Relaxed structures: P63/mmc Ho(10-10) on Pnma PdGe(101)

3 cells of Ho(10-10) on 2 of PdGe(101), with [1-210] along [010]; the film is strained by +2.7% and −2.1% in the plane and −0.2% along its normal. The learned potential PET-MAD placed the film on the substrate, for up to three pairs of terminations. DFT then relaxed up to 6 Å on each side of the interface, with the rest of the substrate held and the rest of the film rigid, and the same atoms of each slab alone.

The interface (24 Ge, 24 Ho and 24 Pd atoms), relaxed in r2SCAN+rVV10:
72
Lattice="3.5183 0 0 0 17.0821 0 0 0 38.4" pbc="T T F"
Ge 2.637 1.617 7.553
Ge 2.637 10.158 7.553
Pd 2.639 4.086 7.673
Pd 0.873 8.366 7.692
Pd 2.639 12.627 7.673
Pd 0.873 16.907 7.692
Ge 2.637 6.556 8.181
Ge 2.637 15.097 8.181
Ge 0.879 4.451 9.284
Ge 0.879 12.992 9.284
Ge 0.884 0.856 9.9
Ge 0.884 9.397 9.9
Pd 2.644 2.615 10.151
Pd 0.877 6.872 10.173
Pd 2.644 11.157 10.151
Pd 0.877 15.414 10.173
Pd 2.638 0.154 11.742
Pd 2.638 8.695 11.742
Pd 0.88 4.383 11.783
Pd 0.88 12.925 11.783
Ge 2.637 6.21 11.924
Ge 2.637 14.751 11.924
Ge 2.639 2.639 12.598
Ge 2.639 11.18 12.598
Ge 0.88 0.497 13.525
Ge 0.88 9.038 13.525
Ge 0.879 5.461 14.201
Ge 0.879 13.958 14.172
Pd 2.638 7.281 14.338
Pd 2.638 15.816 14.262
Pd 0.879 2.99 14.401
Pd 0.879 11.476 14.422
Pd 2.638 13.358 15.862
Pd 0.879 0.472 15.986
Pd 2.638 4.795 16.023
Pd 0.878 9.047 16.004
Ge 2.638 2.303 16.23
Ge 2.636 10.977 16.498
Ge 2.637 15.73 16.687
Ge 2.637 7.303 16.819
Ge 0.878 5.04 17.931
Pd 0.878 13.042 18.06
Ge 0.876 10.168 18.344
Ge 0.878 1.533 18.439
Pd 0.878 16.061 18.41
Pd 0.878 7.656 18.57
Pd 2.637 3.311 18.658
Ge 2.637 14.405 19.166
Ho 2.635 11.677 20.118
Ho 2.636 6.02 20.202
Ho 2.637 0.244 20.442
Ho 0.877 3.164 21.176
Ho 0.875 8.845 21.298
Ho 0.877 14.458 21.415
Ho 0.876 5.951 23.326
Ho 0.876 11.62 23.336
Ho 0.877 0.297 23.446
Ho 2.635 3.141 24.362
Ho 2.634 8.791 24.37
Ho 2.635 14.484 24.458
Ho 2.637 0.265 26.458
Ho 2.637 5.959 26.458
Ho 2.637 11.653 26.458
Ho 0.875 3.114 27.564
Ho 0.875 8.808 27.564
Ho 0.875 14.502 27.564
Ho 0.869 0.263 29.542
Ho 0.869 5.957 29.542
Ho 0.869 11.651 29.542
Ho 2.627 3.113 30.665
Ho 2.627 8.807 30.665
Ho 2.627 14.501 30.665

The slab of Pnma PdGe(101) alone (24 Ge and 24 Pd atoms), relaxed in r2SCAN+rVV10:
48
Lattice="3.5183 0 0 0 17.0821 0 0 0 25.6" pbc="T T F"
Ge 2.637 1.617 7.288
Ge 2.637 10.158 7.288
Pd 2.639 4.086 7.409
Pd 0.873 8.366 7.427
Pd 2.639 12.627 7.409
Pd 0.873 16.907 7.427
Ge 2.637 6.556 7.917
Ge 2.637 15.097 7.917
Ge 0.879 4.451 9.02
Ge 0.879 12.992 9.02
Ge 0.884 0.856 9.635
Ge 0.884 9.397 9.635
Pd 2.644 2.615 9.886
Pd 0.877 6.872 9.908
Pd 2.644 11.157 9.886
Pd 0.877 15.414 9.908
Pd 2.638 0.154 11.477
Pd 0.88 4.383 11.518
Pd 2.638 8.695 11.477
Pd 0.88 12.925 11.518
Ge 2.637 6.21 11.66
Ge 2.637 14.751 11.66
Ge 2.639 2.639 12.333
Ge 2.639 11.18 12.333
Ge 0.88 0.497 13.26
Ge 0.88 9.038 13.26
Ge 0.88 5.47 13.93
Ge 0.88 14.011 13.93
Pd 0.88 2.986 14.116
Pd 2.639 7.299 14.084
Pd 0.88 11.527 14.116
Pd 2.639 15.84 14.084
Pd 0.88 0.519 15.699
Pd 2.639 4.791 15.699
Pd 0.88 9.06 15.699
Pd 2.639 13.332 15.699
Ge 2.639 2.294 15.96
Ge 2.639 10.835 15.96
Ge 2.639 7.229 16.6
Ge 2.639 15.77 16.6
Ge 0.88 5.138 17.677
Ge 0.88 13.679 17.677
Ge 0.88 1.542 18.223
Pd 2.64 3.325 18.2
Pd 0.88 7.622 18.204
Ge 0.88 10.084 18.223
Pd 2.639 11.866 18.2
Pd 0.88 16.163 18.204

The strained slab of P63/mmc Ho(10-10) alone (24 Ho atoms), relaxed in r2SCAN+rVV10:
24
Lattice="3.5183 0 0 0 17.0821 0 0 0 24" pbc="T T F"
Ho 2.634 0.288 6.937
Ho 2.634 5.982 6.937
Ho 2.634 11.676 6.937
Ho 0.874 3.135 8.033
Ho 0.874 8.829 8.033
Ho 0.874 14.523 8.033
Ho 0.875 0.288 9.897
Ho 0.875 5.982 9.897
Ho 0.875 11.677 9.897
Ho 2.633 3.136 11.015
Ho 2.633 8.83 11.015
Ho 2.633 14.524 11.015
Ho 2.638 0.29 13.071
Ho 2.638 5.984 13.071
Ho 2.638 11.678 13.071
Ho 0.876 3.139 14.177
Ho 0.876 8.833 14.177
Ho 0.876 14.527 14.177
Ho 0.871 0.287 16.154
Ho 0.871 5.981 16.154
Ho 0.871 11.675 16.154
Ho 2.628 3.138 17.278
Ho 2.628 8.832 17.278
Ho 2.628 14.526 17.278

The interface (24 Ge, 24 Ho and 24 Pd atoms), relaxed in r2SCAN+rVV10:
72
Lattice="3.5183 0 0 0 17.0821 0 0 0 38.4" pbc="T T F"
Ge 0.874 4.496 7.338
Ge 0.874 13.037 7.338
Ge 0.882 0.857 7.861
Ge 0.882 9.398 7.861
Pd 2.642 2.71 8.132
Pd 2.642 11.251 8.132
Pd 0.876 6.882 8.266
Pd 0.876 15.423 8.266
Pd 2.635 0.208 9.729
Pd 2.635 8.749 9.729
Pd 0.878 4.379 9.814
Pd 0.878 12.92 9.814
Ge 2.636 6.243 9.886
Ge 2.636 14.784 9.886
Ge 2.637 2.654 10.571
Ge 2.637 11.195 10.571
Ge 0.877 0.507 11.507
Ge 0.877 9.048 11.507
Ge 0.88 5.48 12.174
Ge 0.88 14.021 12.174
Pd 2.639 7.289 12.346
Pd 2.639 15.83 12.346
Pd 0.88 2.99 12.378
Pd 0.88 11.531 12.378
Pd 2.639 4.813 13.947
Pd 2.639 13.332 13.922
Pd 0.88 0.49 14.012
Pd 0.879 9.013 14.013
Ge 2.639 2.314 14.184
Ge 2.638 10.833 14.171
Ge 2.638 7.283 14.863
Ge 2.639 15.855 14.868
Ge 0.88 13.729 15.642
Ge 0.879 5.178 15.756
Ge 0.879 1.544 16.546
Pd 2.638 3.397 16.502
Ge 0.879 10.12 16.458
Pd 2.639 11.919 16.494
Pd 0.879 7.623 16.702
Pd 0.88 16.162 16.686
Pd 0.883 13.678 18.052
Pd 2.637 9.554 18.25
Pd 0.878 5.149 18.292
Pd 2.638 0.941 18.384
Ge 2.637 6.939 18.504
Ge 2.642 15.537 18.726
Ge 2.637 3.517 18.948
Ge 2.641 11.948 19.036
Ho 0.877 8.35 20.282
Ho 0.877 2.071 20.555
Ho 0.874 13.772 20.749
Ho 2.636 5.31 21.26
Ho 2.634 16.538 21.605
Ho 2.633 10.965 21.7
Ho 2.636 8.085 23.466
Ho 2.636 2.448 23.556
Ho 2.634 13.797 23.705
Ho 0.876 5.275 24.482
Ho 0.875 16.678 24.598
Ho 0.874 10.915 24.657
Ho 0.878 2.409 26.659
Ho 0.878 8.103 26.659
Ho 0.878 13.797 26.659
Ho 2.635 5.258 27.765
Ho 2.635 10.953 27.765
Ho 2.635 16.647 27.765
Ho 2.629 2.407 29.742
Ho 2.629 8.101 29.742
Ho 2.629 13.795 29.742
Ho 0.869 5.258 30.866
Ho 0.869 10.952 30.866
Ho 0.869 16.646 30.866

The slab of Pnma PdGe(101) alone (24 Ge and 24 Pd atoms), relaxed in r2SCAN+rVV10:
48
Lattice="3.5183 0 0 0 17.0821 0 0 0 25.6" pbc="T T F"
Ge 0.874 4.496 6.968
Ge 0.874 13.037 6.968
Ge 0.882 0.857 7.491
Ge 0.882 9.398 7.491
Pd 2.642 2.71 7.762
Pd 2.642 11.251 7.762
Pd 0.876 6.882 7.896
Pd 0.876 15.423 7.896
Pd 2.635 0.208 9.359
Pd 0.878 4.379 9.444
Pd 2.635 8.749 9.359
Pd 0.878 12.92 9.444
Ge 2.636 6.243 9.516
Ge 2.636 14.784 9.516
Ge 2.637 2.654 10.2
Ge 2.637 11.195 10.2
Ge 0.877 0.507 11.137
Ge 0.877 9.048 11.137
Ge 0.88 5.48 11.803
Ge 0.88 14.021 11.803
Pd 0.88 2.99 12.008
Pd 2.639 7.289 11.976
Pd 0.88 11.531 12.008
Pd 2.639 15.83 11.976
Pd 0.88 0.5 13.622
Pd 2.639 4.809 13.573
Pd 0.879 9.041 13.622
Pd 2.639 13.35 13.573
Ge 2.639 2.31 13.795
Ge 2.639 10.851 13.795
Ge 2.639 7.29 14.478
Ge 2.639 15.831 14.478
Ge 0.88 5.173 15.393
Ge 0.879 13.714 15.393
Ge 0.88 1.571 16.105
Pd 2.639 3.422 16.122
Ge 0.879 10.112 16.105
Pd 2.639 11.964 16.122
Pd 0.88 7.617 16.273
Pd 0.88 16.159 16.273
Pd 2.639 0.915 17.736
Pd 2.638 9.457 17.737
Pd 0.881 5.117 17.841
Pd 0.881 13.659 17.841
Ge 2.639 6.961 18.128
Ge 2.64 15.502 18.128
Ge 2.641 3.328 18.618
Ge 2.644 11.869 18.618
